Relaxed surfaces of HfO2 (Fm-3m)

Miller indices refer to the conventional cell with roughly a = 5.0 Å. A slab's termination, or an adsorbate's site, needn't be the most stable one. Unless it was free, the lattice is the bulk crystal's, which may come from another functional.

A (111) slab (3 Hf and 6 O atoms), relaxed in RPBE:
9
Lattice="3.6297 0 0 -1.8148 3.1434 0 0 0 22.409" pbc="T T F"
O 1.815 1.048 7.488
Hf 0 0 8.288
O 0 2.096 9.026
O 0 0 10.458
Hf 0 2.096 11.205
O 1.815 1.048 11.951
O 0 2.096 13.383
Hf 1.815 1.048 14.121
O 0 0 14.921

A (111) slab with H added as an adsorbate (1 H, 9 Hf and 18 O atoms, net moment 1 μB), relaxed in RPBE with the first 15 atoms held:
28
Lattice="0 6.2868 0 -5.4445 3.1434 0 0 0 22.409" pbc="T T F"
O -1.815 1.048 6.238
O -3.63 4.191 6.238
O 0 4.191 6.238
Hf 0 0 7.038
Hf -1.815 3.143 7.038
Hf -3.63 6.287 7.038
O -3.63 2.096 7.776
O 0 2.096 7.776
O -1.815 5.239 7.776
O 0 0 9.208
O -1.815 3.143 9.208
O -3.63 6.287 9.208
Hf -3.63 2.096 9.955
Hf 0 2.096 9.955
Hf -1.815 5.239 9.955
O -1.746 1.047 10.677
O -3.702 4.066 10.741
O -0.012 4.306 10.692
O -5.254 5.36 12.204
O -2.01 5.354 12.195
O -3.639 8.076 12.451
Hf -1.604 1.263 12.787
Hf -0.309 4.286 12.797
Hf -3.616 3.969 12.951
O -0.069 6.285 13.613
O -1.75 3.132 13.835
O -3.642 5.441 14.419
H -3.571 5.244 15.365

A (111) slab (9 Hf and 18 O atoms), relaxed in RPBE with the first 15 atoms held:
27
Lattice="0 6.2868 0 -5.4445 3.1434 0 0 0 22.409" pbc="T T F"
O -1.815 1.048 6.238
O -3.63 4.191 6.238
O 0 4.191 6.238
Hf 0 0 7.038
Hf -1.815 3.143 7.038
Hf -3.63 6.287 7.038
O -3.63 2.096 7.776
O 0 2.096 7.776
O -1.815 5.239 7.776
O 0 0 9.208
O -1.815 3.143 9.208
O -3.63 6.287 9.208
Hf -3.63 2.096 9.955
Hf 0 2.096 9.955
Hf -1.815 5.239 9.955
O -1.815 1.048 10.686
O -3.63 4.191 10.72
O 0 4.191 10.698
O -0.028 2.102 12.133
O -1.796 5.259 12.133
O -3.621 8.356 12.134
Hf -1.812 1.049 12.852
Hf -3.628 4.193 12.898
Hf -5.443 7.335 12.867
O -5.418 3.149 13.671
O -1.833 3.165 13.672
O -3.64 6.258 13.672

A (111) slab with H2O added as an adsorbate (2 H, 9 Hf and 19 O atoms), relaxed in r2SCAN with the first 9 atoms held:
30
Lattice="0 6.1953 0 -5.3653 3.0976 0 0 0 22.3012" pbc="T T F"
O -1.788 1.037 6.237
O -3.576 4.13 6.237
O -0.001 4.133 6.237
Hf -5.364 3.1 7.021
Hf -1.788 3.1 7.02
Hf -3.576 6.197 7.024
O -5.364 5.165 7.749
O -1.791 5.166 7.749
O -3.579 2.066 7.751
O -1.808 3.063 9.136
O -3.559 6.163 9.142
O -0.001 0.069 9.203
Hf -0.003 2.123 9.856
Hf -1.746 5.159 9.914
Hf -3.623 8.254 9.917
O -0.005 4.106 10.469
O -3.439 4.146 10.702
O -1.919 7.244 10.702
O -5.357 5.148 11.979
O -3.852 8.291 12.149
O -1.515 5.201 12.165
Hf -3.504 4.16 12.78
Hf -1.867 7.256 12.781
Hf -0.004 3.91 12.918
O -1.918 3.016 13.489
O -3.452 6.114 13.512
O -0.005 0.713 13.947
H -5.351 9.25 14.584
O -5.331 7.627 14.829
H -4.847 7.132 15.491

A (111) slab with H2O added as an adsorbate (2 H, 9 Hf and 19 O atoms), relaxed in r2SCAN with the first 9 atoms held:
30
Lattice="0 6.1953 0 -5.3653 3.0976 0 0 0 22.3012" pbc="T T F"
O -1.788 1.037 6.237
O -3.576 4.13 6.237
O -0.001 4.133 6.237
Hf -5.364 3.1 7.021
Hf -1.788 3.1 7.02
Hf -3.576 6.197 7.024
O -5.364 5.165 7.749
O -1.791 5.166 7.749
O -3.579 2.066 7.751
O -1.808 3.063 9.137
O -3.561 6.161 9.141
O -0.001 0.069 9.203
Hf -0.004 2.123 9.856
Hf -1.745 5.156 9.911
Hf -3.625 8.254 9.915
O -0.005 4.106 10.47
O -3.44 4.144 10.703
O -1.923 7.243 10.702
O -5.363 5.148 11.981
O -1.517 5.197 12.166
O -3.851 8.29 12.154
Hf -3.498 4.157 12.779
Hf -1.877 7.256 12.778
Hf -0.006 3.909 12.922
O -1.92 3.013 13.494
O -3.452 6.108 13.507
O -0.006 0.715 13.948
H -5.355 9.267 14.596
O -5.336 7.623 14.829
H -4.991 7.096 15.549

A (111) slab with NH3 added as an adsorbate (3 H, 9 Hf, 1 N and 18 O atoms), relaxed in r2SCAN with the first 9 atoms held:
31
Lattice="0 6.1953 0 -5.3653 3.0976 0 0 0 22.3012" pbc="T T F"
O -1.788 1.037 6.237
O -3.576 4.13 6.237
O -0.001 4.133 6.237
Hf -5.364 3.1 7.021
Hf -1.788 3.1 7.02
Hf -3.576 6.197 7.024
O -5.364 5.165 7.749
O -1.791 5.166 7.749
O -3.579 2.066 7.751
O -1.746 3.101 9.136
O -3.556 6.233 9.141
O -0.063 6.162 9.201
Hf -1.841 5.134 9.849
Hf -3.596 2.11 9.916
Hf -5.338 5.127 9.916
O -3.557 4.141 10.455
O -1.867 1.147 10.706
O -5.31 7.107 10.706
O -1.78 5.172 11.979
O -3.741 2.293 12.168
O -5.25 4.908 12.166
Hf -1.84 1.08 12.78
Hf -5.351 7.162 12.781
Hf -3.375 4.248 12.93
O -1.655 3.02 13.51
O -3.579 6.35 13.512
O -0.596 5.853 13.94
H -5.249 3.165 14.541
N -3.862 3.965 14.967
H -3.27 3.364 15.526
H -4.083 4.779 15.525

A (111) slab with NH3 added as an adsorbate (3 H, 9 Hf, 1 N and 18 O atoms), relaxed in r2SCAN with the first 9 atoms held:
31
Lattice="0 6.1953 0 -5.3653 3.0976 0 0 0 22.3012" pbc="T T F"
O -1.788 1.037 6.237
O -3.576 4.13 6.237
O -0.001 4.133 6.237
Hf -5.364 3.1 7.021
Hf -1.788 3.1 7.02
Hf -3.576 6.197 7.024
O -5.364 5.165 7.749
O -1.791 5.166 7.749
O -3.579 2.066 7.751
O -1.752 3.098 9.144
O -3.561 6.229 9.148
O -0.051 6.17 9.192
Hf -1.822 5.145 9.843
Hf -3.591 2.087 9.925
Hf -5.355 5.143 9.924
O -3.559 4.141 10.486
O -1.846 1.114 10.712
O -5.329 7.142 10.711
O -1.837 5.14 11.967
O -3.714 2.275 12.134
O -5.252 4.943 12.134
Hf -1.766 1.022 12.832
Hf -3.426 4.22 12.792
Hf -5.365 7.257 12.832
O -1.656 3.024 13.554
O -3.578 6.352 13.556
O -0.484 5.92 13.841
H -4.662 3.508 15.124
N -3.774 4.021 15.081
H -3.022 3.497 15.51
H -3.852 4.932 15.513

A (111) slab (9 Hf and 18 O atoms), relaxed in r2SCAN with the first 9 atoms held:
27
Lattice="0 6.1953 0 -5.3653 3.0976 0 0 0 22.3012" pbc="T T F"
O -1.788 1.037 6.237
O -3.576 4.13 6.237
O -0.001 4.133 6.237
Hf -5.364 3.1 7.021
Hf -1.788 3.1 7.02
Hf -3.576 6.197 7.024
O -5.364 5.165 7.749
O -1.791 5.166 7.749
O -3.579 2.066 7.751
O -0.003 0.002 9.164
O -1.79 3.1 9.163
O -3.578 6.195 9.166
Hf -3.578 2.066 9.902
Hf -0.002 2.067 9.901
Hf -1.79 5.164 9.9
O -1.791 1.035 10.637
O -3.579 4.13 10.64
O -0.002 4.132 10.637
O -0.005 2.066 12.051
O -1.789 5.165 12.051
O -3.581 8.258 12.052
Hf -1.791 1.034 12.78
Hf -3.581 4.132 12.782
Hf -0.004 4.133 12.78
O -0.003 0.001 13.568
O -1.795 3.099 13.565
O -3.581 6.193 13.566
